Relaxed structures: P4/mcc TaTe4(110) on I4/mmm Ca2ZnN2(110)

2 cells of TaTe4(110) on 4 of Ca2ZnN2(110), with [001] along [1-1-1]; the film is strained by +2.1% and −2.8% in the plane and −0.3% along its normal. The learned potential PET-MAD placed the film on the substrate, for up to three pairs of terminations. DFT then relaxed up to 6 Å on each side of the interface, with the rest of the substrate held and the rest of the film rigid, and the same atoms of each slab alone.

The interface (72 Ca, 72 N, 12 Ta, 48 Te and 36 Zn atoms), relaxed in r2SCAN+rVV10:
240
Lattice="2.5196 6.2648 0 -17.6373 6.2648 0 0 0 50.4" pbc="T T F"
Zn -12.598 6.262 7.323
Zn -7.559 6.262 7.323
Zn -2.519 6.262 7.323
Zn 2.52 6.262 7.323
N -5.04 1.822 7.423
N -0.001 1.822 7.423
Ca -2.519 2.103 7.417
Ca -10.076 4.162 7.416
Ca -5.037 4.162 7.416
Ca 0.003 4.162 7.416
N -7.565 4.436 7.424
N -2.526 4.436 7.424
N -12.599 8.087 7.423
N -7.56 8.087 7.423
Ca -15.117 8.368 7.417
Ca -10.077 8.368 7.417
Ca -5.038 8.368 7.417
Ca -12.595 10.427 7.416
N -15.124 10.701 7.424
N -10.085 10.701 7.424
N -2.52 1.824 9.866
Ca -5.04 2.037 9.893
Ca -0.001 2.037 9.893
Ca -7.559 4.228 9.893
Ca -2.52 4.228 9.893
N -10.082 4.439 9.868
N -5.043 4.439 9.868
N -0.003 4.439 9.868
Zn -15.117 6.264 9.863
Zn -10.078 6.264 9.863
Zn -5.038 6.264 9.863
Zn 0.001 6.264 9.863
N -15.118 8.088 9.866
N -10.079 8.088 9.866
N -5.04 8.088 9.866
Ca -12.599 8.302 9.893
Ca -7.56 8.302 9.893
Ca -15.118 10.493 9.893
Ca -10.079 10.493 9.893
N -12.601 10.704 9.868
Zn 0 0 12.387
N -5.039 1.826 12.387
N 0 1.826 12.387
Ca -2.52 2.039 12.387
Ca -10.078 4.226 12.387
Ca -5.039 4.226 12.387
Ca 0 4.226 12.387
N -7.559 4.439 12.387
N -2.52 4.439 12.387
Zn -12.598 6.265 12.387
Zn -7.559 6.265 12.387
Zn -2.52 6.265 12.387
N -12.598 8.091 12.387
N -7.559 8.091 12.387
Ca -15.118 8.304 12.387
Ca -10.078 8.304 12.387
Ca -5.039 8.304 12.387
Ca -12.598 10.491 12.387
N -15.118 10.703 12.387
N -10.078 10.703 12.387
N -2.52 1.826 14.907
Ca -5.039 2.039 14.907
Ca 0 2.039 14.907
Ca -7.559 4.226 14.907
Ca -2.52 4.226 14.907
N -10.078 4.439 14.907
N -5.039 4.439 14.907
N 0 4.439 14.907
Zn -15.118 6.265 14.907
Zn -10.078 6.265 14.907
Zn -5.039 6.265 14.907
Zn 0 6.265 14.907
N -15.118 8.091 14.907
N -10.078 8.091 14.907
N -5.039 8.091 14.907
Ca -12.598 8.304 14.907
Ca -7.559 8.304 14.907
Ca -15.118 10.491 14.907
Ca -10.078 10.491 14.907
N -12.598 10.703 14.907
Zn 0 0 17.427
N -5.039 1.826 17.427
N 0 1.826 17.427
Ca -2.52 2.039 17.427
Ca -10.078 4.226 17.427
Ca -5.039 4.226 17.427
Ca 0 4.226 17.427
N -7.559 4.439 17.427
N -2.52 4.439 17.427
Zn -12.598 6.265 17.427
Zn -7.559 6.265 17.427
Zn -2.52 6.265 17.427
N -12.598 8.091 17.427
N -7.559 8.091 17.427
Ca -15.118 8.304 17.427
Ca -10.078 8.304 17.427
Ca -5.039 8.304 17.427
Ca -12.598 10.491 17.427
N -15.118 10.703 17.427
N -10.078 10.703 17.427
N -2.52 1.826 19.946
Ca -5.039 2.039 19.946
Ca 0 2.039 19.946
Ca -7.559 4.226 19.946
Ca -2.52 4.226 19.946
N -10.078 4.439 19.946
N -5.039 4.439 19.946
N 0 4.439 19.946
Zn -15.118 6.265 19.946
Zn -10.078 6.265 19.946
Zn -5.039 6.265 19.946
Zn 0 6.265 19.946
N -15.118 8.091 19.946
N -10.078 8.091 19.946
N -5.039 8.091 19.946
Ca -12.598 8.304 19.946
Ca -7.559 8.304 19.946
Ca -15.118 10.491 19.946
Ca -10.078 10.491 19.946
N -12.598 10.703 19.946
Zn 0 0 22.466
N -5.039 1.826 22.466
N 0 1.826 22.466
Ca -2.52 2.039 22.466
Ca -10.078 4.226 22.466
Ca -5.039 4.226 22.466
Ca 0 4.226 22.466
N -7.559 4.439 22.466
N -2.52 4.439 22.466
Zn -12.598 6.265 22.466
Zn -7.559 6.265 22.466
Zn -2.52 6.265 22.466
N -12.598 8.091 22.466
N -7.559 8.091 22.466
Ca -15.118 8.304 22.466
Ca -10.078 8.304 22.466
Ca -5.039 8.304 22.466
Ca -12.598 10.491 22.466
N -15.118 10.703 22.466
N -10.078 10.703 22.466
Ca -12.591 8.309 24.931
Ca -15.129 10.497 24.945
N -2.538 1.806 25.007
Ca -5.052 2.05 24.979
Ca 0.011 2.008 24.963
Ca -7.576 4.241 25.002
Ca -2.525 4.186 24.988
N -5.011 4.43 25.033
N -0.03 4.429 24.998
N -10.115 4.472 25.009
Zn -0.028 6.248 24.998
Zn -15.104 6.284 24.958
Zn -10.088 6.291 25.018
Zn -5.02 6.255 25.014
N -15.108 8.102 24.952
N -10.086 8.125 24.97
N -5.01 8.077 24.988
Ca -7.563 8.314 24.977
Ca -10.063 10.51 24.966
N -12.573 10.728 24.963
N -7.559 8.049 27.343
N -12.624 8.138 27.35
N 0.063 1.779 27.359
N -7.565 4.379 27.395
Ca -10.04 8.363 27.423
Ca -12.747 10.438 27.364
N -15.113 10.661 27.372
Ca -2.423 1.937 27.498
Ca 0.16 4.12 27.471
N -2.574 4.369 27.522
Zn -7.586 6.221 27.543
Zn -2.506 6.198 27.504
Zn -12.47 6.35 27.512
N -2.459 8.025 27.48
Ca -15.108 8.298 27.46
Ca -5.173 8.324 27.475
Zn -15.095 12.491 27.538
Ca -5.146 4.203 27.569
N -12.528 4.477 27.567
Ca -10.002 4.134 27.671
Te -10.874 10.866 29.642
Te -1.914 4.073 29.7
Te -3.018 8.126 29.758
Te -9.934 6.622 29.905
Te 0.194 6.783 30.564
Te -5.035 5.301 30.814
Te -13.115 8.053 30.961
Te -7.859 9.542 30.957
Ta -3.624 2.879 31.677
Ta -2.372 6.037 31.704
Ta -10.487 8.837 31.732
Ta -11.824 5.646 31.793
Te -12.012 11.201 32.413
Te -0.962 3.639 32.497
Te -3.709 8.385 32.621
Te -9.24 6.452 32.847
Te -12.386 7.748 33.62
Te -3.538 4.634 33.932
Te -0.923 7.26 33.89
Te -9.541 10.207 34.064
Te 1.875 6.086 34.41
Te -6.866 9.191 34.439
Te -6.415 5.4 34.509
Te -15.501 8.592 34.515
Te -0.618 3.426 35.764
Te -9.437 6.559 35.764
Te -4.103 8.09 35.767
Te -12.921 11.222 35.767
Ta -8.032 4.191 36.618
Ta -16.851 7.323 36.618
Ta -6.769 7.327 36.601
Ta -15.588 10.46 36.601
Te -5.362 4.959 37.455
Te 0.637 6.559 37.461
Te -14.181 8.092 37.455
Te -8.182 9.691 37.461
Te 0.568 2.944 38.814
Te -8.251 6.077 38.814
Te -5.297 8.571 38.815
Te -14.116 11.703 38.815
Te -2.186 3.883 38.855
Te -11.004 7.015 38.855
Te -2.538 7.638 38.858
Te -11.357 10.77 38.858
Te -5.075 5.007 40.34
Te 0.353 6.515 40.341
Te -13.894 8.14 40.34
Te -8.465 9.647 40.341
Ta -3.62 2.633 41.037
Ta -12.439 5.765 41.037
Ta -2.359 5.763 41.026
Ta -11.178 8.895 41.026
Te -1.151 3.461 42.278
Te -9.969 6.593 42.278
Te -3.569 8.058 42.285
Te -12.388 11.191 42.285
Te -3.531 4.414 43.261
Te -1.185 7.106 43.257
Te -12.35 7.546 43.261
Te -10.004 10.239 43.257

The strained slab of P4/mcc TaTe4(110) alone (12 Ta and 48 Te atoms), relaxed in r2SCAN+rVV10:
60
Lattice="2.5196 6.2648 0 -17.6373 6.2648 0 0 0 26.88" pbc="T T F"
Te -2.239 4.061 6.767
Te -11.058 7.194 6.766
Te -2.021 7.619 6.766
Te -10.839 10.752 6.766
Te -4.621 5.02 7.737
Te 0.361 6.66 7.741
Te -13.439 8.153 7.737
Te -8.458 9.793 7.741
Ta -3.392 2.706 8.979
Ta -12.211 5.839 8.979
Ta -2.131 5.84 8.966
Ta -10.95 8.973 8.966
Te -0.684 3.459 9.644
Te -9.503 6.592 9.644
Te -3.579 8.223 9.645
Te -12.398 11.356 9.645
Te -3.549 4.582 11.143
Te -0.716 7.101 11.146
Te -12.368 7.715 11.143
Te -9.534 10.234 11.146
Te -6.321 5.515 11.275
Te 2.054 6.164 11.274
Te -15.139 8.648 11.275
Te -6.764 9.297 11.274
Te -0.391 3.507 12.581
Te -9.209 6.639 12.581
Te -3.875 8.17 12.583
Te -12.694 11.303 12.583
Ta -7.805 4.271 13.435
Ta -16.623 7.403 13.435
Ta -6.542 7.408 13.418
Ta -15.361 10.54 13.418
Te -5.135 5.04 14.272
Te 0.864 6.639 14.278
Te -13.953 8.172 14.272
Te -7.954 9.772 14.278
Te 0.795 3.024 15.63
Te -8.024 6.157 15.63
Te -5.07 8.651 15.631
Te -13.888 11.783 15.631
Te -1.958 3.963 15.672
Te -10.777 7.096 15.672
Te -2.311 7.718 15.675
Te -11.13 10.851 15.675
Te -4.848 5.088 17.157
Te 0.581 6.595 17.158
Te -13.666 8.22 17.157
Te -8.238 9.727 17.158
Ta -2.132 5.843 17.843
Ta -10.951 8.976 17.843
Ta -3.393 2.713 17.854
Ta -12.211 5.846 17.854
Te -0.923 3.541 19.095
Te -9.742 6.673 19.095
Te -3.342 8.139 19.102
Te -12.161 11.271 19.102
Te -3.304 4.494 20.078
Te -0.957 7.187 20.073
Te -12.123 7.627 20.078
Te -9.776 10.319 20.073
